Relaxed point defects in BaSiP2 (I-42d)

Each is one defect in a periodic cell, named by the atoms that it adds and removes. Nearby atoms may have rearranged, and its site needn't be the most stable one. Unless it was free, the lattice is the bulk crystal's, which may come from another functional.

One P vacancy (Ba12P23Si12, charge +3), loosely relaxed in r2SCAN+rVV10:
47
Lattice="-7.0689 0 7.8 -7.0689 0 -7.8 -3.5344 -10.6033 -3.9" pbc="T T T"
P -12.359 -9.585 -8.854
P -8.803 -4.533 -8.782
Si -10.648 -10.554 -7.783
Ba -7.074 -7.028 -7.685
P -9.609 -8.833 -6.8
Ba -7.09 -10.571 -5.766
Si -10.615 -7.064 -5.83
Ba -7.069 -3.524 -5.835
P -5.376 -0.881 -5.054
P -12.48 -8.088 -4.891
P -8.835 -6.065 -4.895
P -5.3 -8.099 -4.825
Si -13.971 -6.702 -4.104
Si -7.084 -7.075 -3.878
Ba -10.535 -3.52 -3.948
Ba -3.586 -3.532 -3.867
P -8.112 -8.836 -2.915
P -6.052 -5.332 -2.899
P -13.063 -5.183 -2.877
P -8.041 -1.772 -2.929
Ba -10.592 -0.05 -2.082
Ba -10.608 -7.067 -1.947
Ba -3.523 -7.046 -1.908
Si -7.056 -3.556 -1.939
Si -14.153 -3.428 -1.939
P -12.463 -9.566 -1.014
P -8.844 -4.581 -1.009
P -12.335 -2.493 -0.988
P -5.288 -2.532 -0.996
Ba -7.073 -7.101 -0.075
Si -10.613 -10.585 -0.037
Si -10.627 -3.613 -0.031
Si -3.518 -3.541 -0.008
Ba -7.075 -0.017 -0.019
P -9.529 -1.887 0.927
P -9.597 -8.849 0.978
P -11.613 -5.307 1.042
P -4.551 -5.319 0.956
P -2.516 -1.771 0.977
Si -10.644 -7.127 1.942
Ba -7.042 -3.538 1.949
Si -3.552 -0.009 1.924
Si -10.426 -0.366 2.156
P -5.332 -1.014 2.89
P -8.913 -6.156 3.082
P -8.125 -1.71 4.868
Ba -7.069 -0.014 7.784

One P vacancy (Ba12P23Si12, charge +1), relaxed in r2SCAN+rVV10:
47
Lattice="-7.0689 0 7.8 -7.0689 0 -7.8 -3.5344 -10.6033 -3.9" pbc="T T T"
P -12.365 -9.575 -8.849
P -8.797 -4.548 -8.757
Si -10.64 -10.583 -7.814
Ba -7.049 -7.064 -7.734
P -9.622 -8.824 -6.838
Ba -7.071 -10.575 -5.859
Si -10.63 -7.06 -5.838
Ba -7.059 -3.521 -5.832
P -8.826 -6.057 -4.915
P -5.333 -0.959 -4.905
P -12.426 -8.094 -4.84
P -5.309 -8.099 -4.844
Si -7.083 -7.071 -3.885
Si -14.151 -7.037 -3.851
Ba -10.581 -3.546 -3.915
P -8.109 -8.83 -2.911
P -13.129 -5.284 -2.929
P -6.039 -5.32 -2.915
P -8.071 -1.781 -2.923
Ba -3.485 -7.042 -1.972
Ba -10.573 -0.019 -2.009
Ba -10.595 -7.052 -1.945
Si -14.127 -3.505 -1.947
Si -7.044 -3.546 -1.944
P -12.408 -9.562 -1.079
P -8.803 -4.568 -0.96
P -12.326 -2.516 -1.02
P -5.259 -2.516 -1.033
Si -10.637 -10.6 -0.025
Ba -7.067 -7.106 0.016
Si -10.586 -3.559 -0.015
Si -3.511 -3.527 -0.014
Ba -14.076 -0.004 0.039
Ba -7.06 -0.028 -0.005
P -9.615 -8.866 1.021
P -11.613 -5.296 0.985
P -4.55 -5.293 0.958
P -9.587 -1.804 0.992
P -2.506 -1.763 0.981
Si -10.624 -0.019 1.862
Si -3.553 -0.004 1.932
Si -10.638 -7.09 1.962
Ba -7.049 -3.563 1.975
P -5.321 -1.016 2.913
P -8.889 -6.091 2.981
Ba -10.623 -3.486 3.873
P -8.1 -1.747 4.895

One P vacancy (Ba12P23Si12, charge -1), loosely relaxed in r2SCAN+rVV10:
47
Lattice="-7.0689 0 7.8 -7.0689 0 -7.8 -3.5344 -10.6033 -3.9" pbc="T T T"
P -12.36 -9.567 -8.841
P -8.782 -4.514 -8.778
P -9.646 -8.818 -6.855
Ba -7.088 -10.566 -5.917
Ba -14.103 -10.593 -5.849
Si -10.684 -7.091 -5.811
Ba -7.029 -3.527 -5.83
P -5.309 -8.106 -4.851
P -8.833 -6.071 -4.946
P -5.308 -1.01 -4.86
P -12.462 -8.058 -4.735
Si -7.091 -7.074 -3.904
Ba -10.546 -3.527 -3.92
Si -7.088 -0.008 -3.93
Ba -17.561 -10.582 -3.842
Si -14.267 -7.026 -3.576
P -13.086 -5.151 -2.98
P -8.119 -8.828 -2.919
P -6.032 -5.323 -2.933
P -8.067 -1.76 -2.886
Si -7.094 -10.595 -1.959
Ba -10.658 -7.063 -1.96
Ba -3.428 -7.05 -2.001
Si -7.033 -3.552 -1.946
Si -14.076 -3.464 -1.928
P -12.468 -9.612 -1.16
P -8.809 -4.604 -1.041
P -12.294 -2.481 -0.96
P -5.258 -2.515 -1.005
Si -10.694 -10.571 -0.049
Ba -14.105 -7.058 -0.019
Si -10.54 -3.577 -0.019
Si -3.503 -3.532 -0.012
Ba -7.117 -0.043 0.017
Ba -7.086 -7.097 0.062
P -11.623 -5.319 0.942
P -4.54 -5.312 0.937
P -9.644 -8.862 1.014
P -2.505 -1.757 0.992
P -9.529 -1.952 1.106
Si -10.718 -0.071 1.599
Si -10.631 -7.059 1.972
Ba -6.999 -3.599 2.016
P -8.841 -6.06 2.887
P -5.327 -0.995 2.936
Ba -10.574 -3.511 3.873
P -8.093 -1.712 4.938

One P vacancy (Ba12P23Si12, charge +2, atomic moments summing to 0.4 μB), loosely relaxed in r2SCAN+rVV10:
47
Lattice="-7.0689 0 7.8 -7.0689 0 -7.8 -3.5344 -10.6033 -3.9" pbc="T T T"
P -12.364 -9.575 -8.852
P -8.796 -4.538 -8.772
Si -10.65 -10.567 -7.799
Ba -7.058 -7.05 -7.709
P -9.619 -8.831 -6.82
Ba -7.077 -10.573 -5.816
Si -10.621 -7.059 -5.839
Ba -7.058 -3.533 -5.841
P -12.455 -8.084 -4.868
P -8.83 -6.06 -4.91
P -5.358 -0.956 -4.936
P -5.302 -8.106 -4.83
Si -14.068 -6.853 -3.981
Si -7.083 -7.074 -3.888
Ba -10.554 -3.53 -3.93
Ba -3.563 -3.501 -3.893
P -8.109 -8.832 -2.915
P -6.049 -5.322 -2.915
P -13.095 -5.222 -2.905
P -8.057 -1.774 -2.918
Ba -3.507 -7.032 -1.955
Ba -10.589 -0.033 -2.038
Ba -10.605 -7.063 -1.948
Si -7.049 -3.551 -1.939
Si -14.136 -3.46 -1.94
P -12.44 -9.571 -1.048
P -8.824 -4.58 -0.991
P -12.326 -2.503 -0.998
P -5.273 -2.523 -1.01
Si -10.624 -10.593 -0.029
Ba -7.074 -7.095 -0.031
Si -10.606 -3.596 -0.025
Si -3.51 -3.532 -0.013
Ba -14.099 -0.015 0.028
Ba -7.074 -0.022 -0.005
P -4.545 -5.309 0.944
P -9.607 -8.856 1.001
P -11.617 -5.309 1.007
P -9.558 -1.87 0.978
P -2.51 -1.765 0.983
Si -3.554 -0.004 1.931
Si -10.646 -7.111 1.951
Ba -7.027 -3.559 1.964
Si -10.54 -0.194 1.989
P -5.325 -1.016 2.907
P -8.909 -6.095 3.001
P -8.107 -1.723 4.891

One Ba vacancy (Ba11P24Si12, charge -2), loosely relaxed in r2SCAN+rVV10:
47
Lattice="-7.0689 0 7.8 -7.0689 0 -7.8 -3.5344 -10.6033 -3.9" pbc="T T T"
P -8.889 -4.586 -8.819
P -12.439 -9.61 -8.622
Si -10.6 -10.602 -7.759
Ba -7.066 -7.075 -7.792
P -9.563 -8.856 -6.766
Ba -7.007 -3.259 -5.964
Si -10.566 -7.049 -5.837
Ba -14.331 -10.544 -5.737
P -8.757 -5.992 -4.951
P -12.332 -8.08 -4.851
P -5.242 -8.113 -4.837
P -5.195 -0.999 -4.65
Si -14.13 -7.108 -3.873
Si -7.022 -7.049 -3.941
Ba -3.553 -3.628 -3.891
Ba -10.608 -3.53 -3.907
P -15.193 -8.879 -2.955
P -8.057 -8.812 -2.948
P -13.136 -5.326 -2.886
P -6.051 -5.327 -2.851
P -8.107 -1.745 -2.88
Si -7.048 -10.586 -1.951
Ba -3.555 -7.303 -2.046
Ba -10.578 -7.052 -1.983
Si -14.18 -3.542 -1.97
Si -7.082 -3.533 -1.949
Ba -3.304 -0.027 -1.847
P -12.351 -9.596 -1.058
P -8.864 -4.541 -0.979
P -12.431 -2.488 -0.998
P -5.291 -2.52 -1.004
Ba -7.035 -7.053 0.013
Si -10.674 -3.534 -0.038
Si -3.54 -3.52 0.015
Ba -7.063 -0.018 -0.015
P -9.613 -8.767 0.817
P -2.5 -1.739 0.944
P -11.642 -5.287 1.012
P -4.541 -5.283 1.021
P -9.638 -1.781 0.958
Si -10.597 -7.082 1.929
Ba -7.091 -3.517 1.921
Si -10.635 -0.013 1.966
P -8.783 -6.079 2.86
P -5.306 -1.002 2.878
Si -7.08 -0.005 3.868
P -8.084 -1.857 4.701

One Si vacancy (Ba12P24Si11, charge -4), loosely relaxed in r2SCAN+rVV10:
47
Lattice="-7.0689 0 7.8 -7.0689 0 -7.8 -3.5344 -10.6033 -3.9" pbc="T T T"
P -12.487 -9.67 -8.763
P -8.851 -4.549 -8.742
Ba -7.066 -7.075 -7.752
Ba -7.061 -0.014 -7.636
P -9.639 -8.701 -6.91
Ba -7.199 -10.578 -5.976
Si -10.447 -6.989 -5.845
Ba -7.058 -3.307 -5.734
P -5.316 -8.113 -4.898
P -12.319 -8.001 -4.893
P -8.77 -5.899 -4.795
P -5.129 -0.971 -4.786
Si -14.128 -7.094 -3.891
Si -7.068 -7.057 -3.89
Ba -10.625 -3.499 -3.885
Ba -3.593 -3.596 -3.828
P -8.213 -8.83 -3.103
P -8.043 -1.938 -3.01
P -15.083 -8.87 -2.904
P -13.145 -5.306 -2.879
P -6.05 -5.421 -2.746
Ba -10.444 -0.016 -2.088
Si -7.146 -10.468 -1.992
Ba -10.609 -7.07 -1.973
Si -7.228 -3.636 -1.939
Si -14.166 -3.529 -1.924
Ba -3.524 -7.229 -1.797
P -12.317 -9.598 -1.076
P -5.339 -2.601 -1.059
P -12.349 -2.502 -1.023
P -8.868 -4.707 -0.811
Ba -7.058 -0.024 -0.324
Si -10.615 -10.601 -0.022
Ba -6.992 -7.131 0.032
Si -10.616 -3.559 0.016
Si -3.572 -3.504 0.003
P -9.487 -1.771 0.783
P -9.592 -8.845 0.999
P -2.605 -1.72 0.97
P -11.665 -5.247 1.11
P -4.533 -5.237 1.068
Ba -7.082 -3.516 1.932
Si -10.531 -0.14 1.926
Si -10.607 -7.066 1.976
P -8.819 -6.057 2.924
P -5.348 -0.992 2.857
P -8.107 -1.762 4.882

One Si vacancy (Ba12P24Si11, charge -3, atomic moments summing to 0.5 μB), loosely relaxed in r2SCAN+rVV10:
47
Lattice="-7.0689 0 7.8 -7.0689 0 -7.8 -3.5344 -10.6033 -3.9" pbc="T T T"
P -12.457 -9.69 -8.708
P -8.85 -4.551 -8.744
Ba -7.069 -7.074 -7.756
Ba -7.054 -0.022 -7.65
P -9.638 -8.735 -6.924
Ba -7.176 -10.565 -5.961
Ba -14.037 -10.597 -5.931
Si -10.471 -7.016 -5.859
Ba -7.057 -3.364 -5.755
P -5.299 -8.112 -4.876
P -12.325 -8.015 -4.894
P -8.781 -5.935 -4.811
P -5.173 -0.999 -4.768
Ba -10.584 -10.595 -4.159
Si -14.126 -7.094 -3.894
Si -7.06 -7.059 -3.894
Ba -3.558 -3.595 -3.852
Ba -10.657 -3.534 -3.912
P -8.149 -8.824 -3.015
P -8.116 -1.889 -3.022
P -15.103 -8.867 -2.911
P -13.149 -5.315 -2.876
P -6.039 -5.389 -2.792
Si -7.119 -10.538 -1.955
Ba -10.602 -7.065 -1.966
Si -7.161 -3.583 -1.981
Si -14.166 -3.532 -1.93
Ba -3.518 -7.21 -1.805
P -12.326 -9.594 -1.073
P -5.323 -2.565 -1.058
P -12.355 -2.508 -1.024
P -8.85 -4.626 -0.882
Si -10.62 -10.6 -0.018
Ba -7.021 -7.114 0.014
Si -10.611 -3.538 0.008
Si -3.573 -3.519 -0.005
P -9.514 -1.755 0.83
P -9.596 -8.847 0.996
P -4.543 -5.256 1.046
P -2.589 -1.747 0.966
P -11.64 -5.261 1.071
Ba -7.086 -3.511 1.927
Si -10.6 -7.069 1.975
Si -10.57 -0.114 1.958
P -8.804 -6.058 2.899
P -5.353 -1.009 2.869
P -8.108 -1.759 4.884

One interstitial P atom (Ba12P25Si12, charge +1), loosely relaxed in r2SCAN+rVV10:
49
Lattice="-7.0689 0 7.8 -7.0689 0 -7.8 -3.5344 -10.6033 -3.9" pbc="T T T"
P -11.232 -9.491 -8.811
P -8.765 -4.477 -8.711
P -13.216 -9.765 -8.152
P -9.868 -8.709 -7.16
Ba -7.037 -10.542 -5.91
Si -10.654 -6.938 -5.857
Ba -7.022 -3.471 -5.861
P -8.803 -6.005 -5.001
P -5.283 -8.056 -4.872
P -12.317 -8.047 -4.856
P -4.938 -1.194 -4.807
Si -7.079 -7.031 -3.961
Si -14.089 -7.065 -3.874
Ba -10.592 -3.416 -3.931
Si -6.631 -0.396 -3.732
P -8.182 -8.827 -3.199
P -6.072 -5.283 -2.954
P -13.09 -5.276 -2.92
P -15.113 -8.815 -2.837
P -8.064 -1.766 -2.831
Ba -3.433 -6.83 -2.156
Si -7.289 -10.543 -2.051
Ba -10.549 -7.021 -1.991
Si -14.108 -3.505 -1.953
Si -14.003 -10.562 -1.919
Si -7.031 -3.543 -1.927
Ba -10.631 -0.021 -1.586
P -5.231 -2.481 -1.056
P -12.293 -9.518 -0.978
P -8.841 -4.516 -1
P -12.344 -2.542 -0.963
Si -10.581 -10.591 -0.01
Ba -14.111 -7.03 -0.025
Ba -7.04 -6.912 0.03
Si -10.584 -3.542 0.03
Si -3.464 -3.404 -0.002
Ba -7.101 -0.051 -0.003
P -4.513 -5.174 0.945
P -9.516 -8.851 0.965
P -11.593 -5.3 1.009
P -9.535 -1.8 1.035
P -2.5 -1.612 0.969
Si -10.571 -7.099 1.913
Ba -7.074 -3.571 1.935
P -5.452 -1.044 2.756
P -8.762 -6.103 2.855
Ba -10.541 -10.569 3.777
Ba -10.457 -3.61 3.948
P -8.065 -1.721 4.918

One interstitial P atom (Ba12P25Si12, charge +3), loosely relaxed in r2SCAN+rVV10:
49
Lattice="-7.0689 0 7.8 -7.0689 0 -7.8 -3.5344 -10.6033 -3.9" pbc="T T T"
P -9.352 -9.227 -9.304
P -8.841 -4.547 -8.752
P -12.46 -9.584 -8.74
P -9.666 -8.888 -6.968
Si -10.655 -6.985 -5.946
Ba -7.098 -3.471 -5.907
Ba -7.046 -10.559 -5.8
P -8.848 -6.051 -5.017
P -5.443 -0.708 -5.027
P -12.322 -8.098 -4.865
P -5.335 -8.052 -4.879
Si -7.142 -7.065 -3.96
Si -14.056 -6.977 -3.888
Ba -10.588 -3.576 -3.925
Si -7.377 -0.131 -3.762
P -6.196 -5.185 -3.133
P -14.772 -8.992 -2.924
P -8.118 -8.818 -2.936
P -13.095 -5.284 -2.833
P -8.218 -1.813 -2.689
Si -7.121 -10.598 -1.951
Ba -10.564 -7.037 -1.959
Ba -3.826 -6.721 -2.05
Ba -10.644 -0.009 -1.964
Si -7.087 -3.576 -1.898
Si -14.165 -3.517 -1.912
P -5.278 -2.504 -1.104
P -12.355 -2.512 -1.007
P -12.221 -9.574 -0.91
P -8.823 -4.597 -0.904
Ba -7.123 -7.104 0.044
Ba -14.072 -7.012 0.04
Si -10.646 -3.592 -0.031
Si -3.543 -3.488 -0.04
Ba -7.038 -0.083 0.094
P -4.615 -5.254 0.897
P -11.621 -5.282 1.045
P -9.503 -1.93 0.979
P -2.549 -1.745 0.979
P -9.567 -8.844 1.083
Si -10.613 -7.072 1.979
Ba -7.043 -3.586 2.048
Si -10.204 -0.129 1.97
P -5.296 -1.051 2.934
P -8.864 -6.092 3.042
Ba -10.676 -10.601 3.787
Ba -10.622 -3.454 3.833
Si -6.978 -0.027 3.98
P -8.091 -1.76 4.897

One interstitial P atom (Ba12P25Si12, charge -1), loosely relaxed in r2SCAN+rVV10:
49
Lattice="-7.0689 0 7.8 -7.0689 0 -7.8 -3.5344 -10.6033 -3.9" pbc="T T T"
P -11.113 -10.309 -9.465
P -8.839 -4.537 -8.739
P -9.442 -8.802 -6.653
Ba -7.018 -3.128 -5.86
Ba -14.08 -10.582 -5.78
Ba -6.978 -10.588 -5.766
Si -10.54 -7.004 -5.816
P -8.755 -5.896 -4.98
P -12.292 -8.058 -4.858
P -5.303 -8.022 -4.869
P -4.759 -1.166 -4.508
Si -14.108 -7.118 -3.908
Si -7.089 -6.989 -3.931
Ba -10.588 -3.449 -3.925
Si -6.554 -0.124 -3.751
Ba -3.474 -3.814 -3.741
P -8.209 -8.748 -3.086
P -15.163 -8.88 -2.937
P -13.147 -5.303 -2.933
P -7.966 -1.707 -2.902
P -6.074 -5.336 -2.809
Si -7.282 -10.504 -2.039
Ba -10.606 -6.987 -2.006
Si -14.173 -3.537 -1.981
Si -7.079 -3.517 -1.93
Ba -3.587 -7.273 -1.823
P -12.315 -9.504 -1.119
P -12.341 -2.537 -1.076
P -8.886 -4.525 -1.027
P -5.3 -2.522 -0.992
P -5.791 -9.591 -0.702
Si -10.642 -10.592 -0.148
Ba -14.108 -7.013 0.021
Ba -7.089 -6.933 0.01
Si -10.62 -3.523 -0.01
Si -3.547 -3.485 0.017
Ba -7.055 -0.01 -0.036
P -9.593 -8.798 0.814
P -9.565 -1.741 0.866
P -2.574 -1.665 0.925
P -4.533 -5.257 1.025
P -11.638 -5.224 1.061
Si -10.598 -7.055 1.905
Ba -7.117 -3.528 1.895
Si -10.524 -0.01 1.947
P -8.766 -6.12 2.836
P -5.41 -1.042 2.788
Ba -10.515 -10.589 3.309
P -8.106 -1.799 4.735

One interstitial P atom (Ba12P25Si12, charge +2, atomic moments summing to 0.5 μB), loosely relaxed in r2SCAN+rVV10:
49
Lattice="-7.0689 0 7.8 -7.0689 0 -7.8 -3.5344 -10.6033 -3.9" pbc="T T T"
P -9.031 -9.177 -9.276
P -12.394 -9.557 -8.79
P -8.846 -4.526 -8.727
Ba -7.1 -7.04 -7.674
P -9.702 -8.939 -6.601
Si -10.663 -7.015 -5.855
Ba -7.095 -3.447 -5.859
Ba -7.034 -10.567 -5.811
P -5.337 -0.679 -4.977
P -12.385 -8.07 -4.867
P -5.344 -8.058 -4.856
P -8.854 -6.03 -4.942
Ba -3.593 -10.578 -3.952
Si -7.133 -7.051 -3.91
Si -14.115 -6.993 -3.893
Ba -10.651 -3.587 -3.917
Si -7.302 -0.02 -3.725
P -14.804 -9.105 -3.232
P -6.146 -5.215 -3.053
P -8.111 -8.796 -2.878
P -8.172 -1.843 -2.869
P -13.152 -5.313 -2.799
Ba -10.614 -0.044 -2.086
Ba -3.742 -6.782 -2.019
Si -7.099 -10.583 -1.945
Ba -10.622 -7.046 -1.95
Si -7.096 -3.559 -1.916
Si -14.174 -3.506 -1.902
P -5.298 -2.495 -1.082
P -12.296 -9.575 -0.952
P -8.846 -4.608 -0.968
P -12.36 -2.499 -1.003
Si -10.648 -3.609 -0.052
Ba -7.112 -7.098 0.038
Si -3.567 -3.489 -0.022
Ba -7.043 -0.037 0.069
P -4.595 -5.276 0.928
P -9.478 -1.956 0.914
P -11.654 -5.283 1.029
P -2.555 -1.741 0.972
P -9.605 -8.843 1.058
Si -10.244 -0.149 1.851
Si -10.643 -7.068 1.97
Ba -7.029 -3.582 2.025
P -5.306 -1.024 2.919
P -8.889 -6.07 2.999
Ba -10.635 -3.454 3.826
Si -7.029 -0.013 3.94
P -8.099 -1.768 4.871

One interstitial Ba atom (Ba13P24Si12, charge +2), loosely relaxed in r2SCAN+rVV10:
49
Lattice="-7.0689 0 7.8 -7.0689 0 -7.8 -3.5344 -10.6033 -3.9" pbc="T T T"
Ba -8.968 -8.151 -9.225
P -12.225 -9.485 -8.837
P -8.881 -4.618 -8.717
Ba -6.78 -6.827 -7.309
P -9.592 -9.01 -6.433
Ba -7.103 -3.346 -5.979
Si -10.622 -7.078 -5.83
P -12.338 -8.17 -4.932
P -8.879 -6.015 -4.914
P -5.305 -0.923 -4.94
P -5.341 -8.074 -4.738
Si -14.074 -7.195 -3.95
Si -7.192 -7.049 -3.885
Ba -10.682 -3.626 -3.886
Si -7.058 -0.015 -3.806
P -14.852 -9.325 -3.626
P -6.36 -4.989 -3.439
P -8.106 -1.813 -3.031
P -8.088 -8.741 -2.742
P -13.193 -5.52 -2.71
Ba -10.546 -0.152 -2.25
Si -7.015 -10.54 -1.951
Ba -4.365 -6.355 -2.044
Si -7.122 -3.512 -1.981
Ba -10.618 -7.103 -1.898
Si -14.175 -3.632 -1.937
Ba -3.477 -0.054 -1.922
P -12.321 -2.612 -1.083
P -5.308 -2.552 -1.055
P -8.768 -4.639 -0.951
P -12.478 -9.589 -0.949
Si -10.543 -3.587 -0.046
Si -3.587 -3.53 0.023
Ba -7.05 -0.067 0.091
Ba -7.198 -7.216 0.236
P -2.573 -1.733 0.945
P -9.685 -8.896 1.044
P -4.596 -5.312 1.011
P -9.492 -1.919 0.979
P -11.485 -5.222 1.141
Si -10.505 -0.133 1.807
Ba -7.076 -3.619 2.03
Si -10.616 -7.108 2.053
P -5.301 -0.987 2.872
P -8.901 -6.16 3.172
Ba -10.608 -3.437 3.8
Si -7.118 -0.02 3.881
P -8.071 -1.843 4.852
Ba -7.081 -0.071 7.677

One interstitial Ba atom (Ba13P24Si12, charge +1, atomic moments summing to 0.4 μB), loosely relaxed in r2SCAN+rVV10:
49
Lattice="-7.0689 0 7.8 -7.0689 0 -7.8 -3.5344 -10.6033 -3.9" pbc="T T T"
Ba -8.903 -8.126 -9.216
P -12.177 -9.474 -8.907
P -8.868 -4.612 -8.71
Si -10.59 -10.598 -7.726
Ba -6.801 -6.827 -7.225
P -9.586 -9.019 -6.432
Ba -7.106 -3.337 -5.998
Si -10.614 -7.086 -5.821
P -12.352 -8.175 -4.966
P -8.894 -6.029 -4.856
P -5.303 -0.926 -4.936
P -5.315 -8.068 -4.708
Si -14.079 -7.2 -3.974
Ba -10.681 -3.606 -3.908
Si -7.173 -7.057 -3.844
P -14.863 -9.334 -3.658
P -6.333 -4.975 -3.465
P -8.1 -1.795 -3.027
P -8.097 -8.786 -2.775
P -13.193 -5.532 -2.714
Ba -10.563 -0.142 -2.302
Ba -4.34 -6.388 -2.038
Si -7.1 -3.506 -2.004
Si -7.034 -10.549 -1.905
Ba -10.613 -7.098 -1.88
Si -14.17 -3.629 -1.938
Ba -3.478 -0.046 -1.869
P -12.302 -2.608 -1.102
P -5.302 -2.553 -1.043
P -12.529 -9.568 -0.923
P -8.744 -4.625 -0.949
Si -10.533 -3.579 -0.048
Si -3.579 -3.531 0.036
Ba -7.084 -0.062 0.076
Ba -7.191 -7.244 0.195
P -9.702 -8.907 1.025
P -4.588 -5.321 1.013
P -9.498 -1.915 1.002
P -2.586 -1.746 0.997
P -11.481 -5.206 1.139
Si -10.519 -0.121 1.802
Si -10.614 -7.113 2.041
Ba -7.08 -3.63 2.027
P -5.371 -0.986 2.832
P -8.888 -6.159 3.131
Ba -10.602 -3.434 3.816
Si -7.153 -0.035 3.869
P -8.088 -1.836 4.89
Ba -7.095 -0.075 7.697

One interstitial Si atom (Ba12P24Si13, charge +4), loosely relaxed in r2SCAN+rVV10:
49
Lattice="-7.0689 0 7.8 -7.0689 0 -7.8 -3.5344 -10.6033 -3.9" pbc="T T T"
Si -9.543 -9.447 -9.077
P -12.088 -9.587 -8.931
P -8.835 -4.516 -8.825
P -9.658 -8.886 -6.87
Si -10.708 -6.981 -5.907
Ba -7.112 -3.548 -5.941
Ba -7.041 -10.589 -5.83
P -8.871 -6.077 -5.006
P -12.421 -8.112 -4.898
P -5.313 -8.069 -4.853
P -5.465 -0.948 -4.906
Si -7.124 -7.061 -3.97
Si -14.151 -6.959 -3.925
Ba -10.607 -3.57 -3.941
Si -7.309 -0.218 -3.608
P -6.179 -5.195 -3.108
P -8.082 -8.812 -2.944
P -13.112 -5.307 -2.894
P -15.096 -8.905 -2.845
P -8.29 -1.823 -2.588
Ba -3.705 -6.714 -2.157
Si -7.023 -10.581 -2.063
Ba -10.582 -7.048 -1.954
Si -14.142 -3.512 -1.992
Si -7.092 -3.597 -1.872
Ba -10.704 -0.002 -1.915
P -5.302 -2.495 -1.077
P -12.338 -9.57 -0.973
P -12.336 -2.553 -1.047
P -8.817 -4.613 -0.873
Si -3.539 -3.494 -0.068
Si -10.537 -10.591 -0.029
Ba -7.066 -7.145 -0.045
Ba -14.119 -7.007 0.001
Si -10.642 -3.602 -0.019
Ba -7.091 -0.047 0.126
P -4.612 -5.271 0.856
P -2.496 -1.758 0.932
P -9.59 -8.817 0.971
P -11.652 -5.308 1
P -9.603 -1.862 0.993
Si -10.628 -7.078 1.929
Ba -7.034 -3.538 1.992
Si -10.427 -0.108 2.004
P -8.869 -6.049 2.908
P -5.187 -0.969 2.944
Ba -10.607 -3.45 3.801
P -8.069 -1.754 4.796
Ba -7.114 -0.085 7.53

One interstitial Si atom (Ba12P24Si13, charge +3, atomic moments summing to 0.5 μB), loosely relaxed in r2SCAN+rVV10:
49
Lattice="-7.0689 0 7.8 -7.0689 0 -7.8 -3.5344 -10.6033 -3.9" pbc="T T T"
Si -9.388 -9.358 -9.092
P -12.319 -9.596 -8.849
P -8.844 -4.536 -8.801
P -9.675 -8.917 -6.855
Si -10.674 -6.989 -5.928
Ba -7.11 -3.513 -5.908
Ba -7.064 -10.593 -5.818
P -8.854 -6.069 -5.007
P -12.366 -8.099 -4.894
P -5.327 -8.061 -4.903
P -5.424 -0.901 -4.933
Si -7.126 -7.076 -3.961
Ba -10.622 -3.569 -3.953
Si -14.096 -6.966 -3.926
Si -7.358 -0.181 -3.723
P -6.167 -5.224 -3.088
P -8.105 -8.83 -2.95
P -14.967 -8.908 -2.935
P -13.106 -5.293 -2.871
P -8.253 -1.841 -2.684
Ba -3.71 -6.79 -2.146
Si -7.09 -10.6 -1.986
Ba -10.573 -7.059 -1.975
Si -14.16 -3.511 -1.963
Ba -10.667 -0.002 -1.974
Si -7.094 -3.598 -1.897
P -5.301 -2.513 -1.084
P -12.312 -9.57 -0.966
P -12.357 -2.522 -1.035
P -8.832 -4.6 -0.9
Si -3.546 -3.501 -0.054
Ba -7.088 -7.123 -0.027
Ba -14.09 -7 0.018
Si -10.65 -3.58 -0.032
Ba -7.073 -0.058 0.089
P -4.609 -5.279 0.865
P -9.594 -8.833 0.994
P -11.64 -5.281 1.017
P -9.575 -1.87 0.972
P -2.536 -1.761 0.964
Si -10.619 -7.07 1.928
Si -10.377 -0.085 1.947
Ba -7.048 -3.56 1.988
P -8.847 -6.064 2.923
P -5.281 -1.019 2.924
Ba -10.618 -3.46 3.819
Si -7.026 -0.009 3.909
P -8.1 -1.756 4.849
Ba -7.134 -0.033 7.647

P in place of one Ba atom (Ba11P25Si12, charge +1), loosely relaxed in r2SCAN+rVV10:
48
Lattice="-7.0689 0 7.8 -7.0689 0 -7.8 -3.5344 -10.6033 -3.9" pbc="T T T"
P -12.208 -9.613 -9.195
P -8.819 -4.522 -8.796
P -9.583 -8.84 -6.862
Ba -7.042 -3.344 -5.957
Ba -6.956 -10.594 -5.906
Si -10.564 -7.064 -5.876
P -12.374 -8.121 -5.016
P -8.721 -6.051 -4.997
P -5.201 -1.056 -4.718
P -5.162 -8.168 -4.628
Si -7.004 -0.021 -3.958
Si -14.088 -7.145 -3.907
Si -7.082 -7.062 -3.848
Ba -10.575 -3.606 -3.835
P -4.418 -9.922 -3.468
P -8.145 -8.832 -2.977
P -15.168 -8.855 -2.892
P -13.104 -5.365 -2.906
P -6.056 -5.322 -2.858
P -8.16 -1.676 -2.936
Si -7.186 -10.591 -2.01
Si -14.115 -3.559 -1.986
Si -7.108 -3.483 -1.979
Ba -10.589 -7.077 -1.949
Ba -3.39 -6.997 -1.931
Ba -10.929 -0.038 -1.701
P -12.34 -9.622 -1.08
P -5.289 -2.479 -1.054
P -8.81 -4.579 -0.963
P -12.401 -2.61 -0.901
Ba -14.124 -7.08 -0.062
Si -3.522 -3.493 -0.082
Ba -7.13 -0.041 -0.064
Ba -6.98 -7.106 -0.035
Si -10.632 -3.646 0.031
P -9.563 -8.833 0.796
P -2.501 -1.606 0.856
P -4.478 -5.224 1.035
P -9.626 -1.847 1.002
P -11.621 -5.44 1.061
Ba -7.042 -3.526 1.936
Si -10.46 -7.181 1.962
Si -10.623 -0.055 1.962
P -8.754 -6.104 2.897
P -5.245 -1.048 2.982
Ba -10.584 -3.618 3.883
Si -7.089 -0.044 3.864
P -8.064 -1.845 4.777
